Computed properties of RbBaInP2 (P-4m2)

This crystal was built from RbCaInP2 (P-4m2; itself a randomly generated crystal) by replacing Ca by Ba.

How was it computed?
PBEsol: plane-wave DFT (VASP), gave the structure
PET-MAD-S 1.6: machine-learned potential, relaxed for itself

Computing times, on virtual CPUs of a shared server
Method | k-points | One run
PBEsol (VASP) | 8×8×5 | 2 min on 1 CPU
PET-MAD-S 1.6 | n/a | under 1 s on 1 CPU
One run is the wall time to compute the 5-atom cell from scratch, at fixed geometry with those k-points, plus any analysis of its bands, orbitals and charges, which differs between methods.

A machine-learned potential finds that this structure, once disturbed, distorts and gains at least 156 meV per atom. The density of states is a broadened average over interpolated bands, and can be 20% or more from the value at the Fermi level itself. The orbitals' densities at the program's own Fermi level add up to more than the PBEsol density of states. Two such values in three are over 10% too low, and some by half. The formation energy's elemental references include orthorhombic P.

What does the calculation predict?
Property | PBEsol | PET-MAD-S 1.6
Formation energy (eV/atom) | −0.290 | −0.464
Volume per atom (Å³) | 39.03 | 40.95
Density of states at E_F (states/eV per atom) | 0.13 | n/a

It has no band gap in PBEsol, and the states at the Fermi level are mainly P p.

What is known of its stability?
At 0 K, PET-MAD-S 1.6 finds it unstable, with imaginary vibration at the zone centre (down to 70i cm⁻¹).

Where are the atoms?
The crystal is tetragonal (P-4m2). Its primitive cell in POSCAR format:
RbBaInP2
1.0
-5.0238 0 0
0 -5.0238 0
0 0 7.7313
P Ba Rb In
2 1 1 1
Direct
0 0.5 0.8006
0.5 0 0.1994
0.5 0.5 0
0 0 0.5
0 0 0